Relaxed crystal structures

Li4Fe3O7 (C2/m), relaxed in r2SCAN+U:
{"group": "C2/m", "cell": {"a": 9.718, "b": 2.927, "c": 8.576, "beta": 93.73}, "sites": [["Fe", "2a", 0, 0, 0], ["Fe", "4i", 0.8597, 0, 0.4147], ["Li", "4i", 0.2821, 0, 0.1358], ["Li", "4i", 0.5729, 0, 0.2771], ["O", "4i", 0.1282, 0.5, 0.0637], ["O", "4i", 0.9279, 0, 0.2156], ["O", "4i", 0.7231, 0.5, 0.3703], ["O", "2d", 0, 0.5, 0.5]]}

Li4Fe3O7 (C2/m), relaxed in r2SCAN+U:
{"group": "C2/m", "cell": {"a": 9.737, "b": 2.913, "c": 8.459, "beta": 92.68}, "sites": [["Fe", "2a", 0, 0, 0], ["Fe", "4i", 0.8605, 0, 0.4215], ["Li", "4i", 0.2787, 0, 0.1382], ["Li", "4i", 0.5721, 0, 0.2801], ["O", "4i", 0.1274, 0.5, 0.0639], ["O", "4i", 0.9235, 0, 0.2221], ["O", "4i", 0.7164, 0.5, 0.3729], ["O", "2d", 0, 0.5, 0.5]]}

MgFe3O6 (R3), relaxed in r2SCAN+U:
{"group": "R3", "cell": {"a": 5.044, "c": 13.729}, "sites": [["Fe", "3a", 0, 0, 0.153], ["Mg", "3a", 0, 0, 0.3617], ["Fe", "3a", 0, 0, 0.6488], ["Fe", "3a", 0, 0, 0.8567], ["O", "9b", 0.3115, 0.0047, 0.2532], ["O", "9b", 0.6937, 0.9813, 0.7564]]}

LiFe3O6 (R3), relaxed in r2SCAN+U:
{"group": "R3", "cell": {"a": 4.97, "c": 13.599}, "sites": [["Fe", "3a", 0, 0, 0.153], ["Li", "3a", 0, 0, 0.3621], ["Fe", "3a", 0, 0, 0.6438], ["Fe", "3a", 0, 0, 0.8544], ["O", "9b", 0.301, -0.0048, 0.2456], ["O", "9b", 0.6757, 0.9568, 0.7533]]}

Li2FeO3 (R3), relaxed in r2SCAN+U:
{"group": "R3", "cell": {"a": 4.927, "c": 14.76}, "sites": [["Fe", "3a", 0, 0, 0], ["Fe", "3a", 0, 0, 0.3373], ["Li", "3a", 0, 0, 0.6667], ["Li", "3a", 0, 0, 0.1708], ["Li", "3a", 0, 0, 0.5101], ["Li", "3a", 0, 0, 0.8214], ["O", "9b", 0.3244, 0.9717, 0.077], ["O", "9b", 0.0302, 0.676, 0.9281]]}
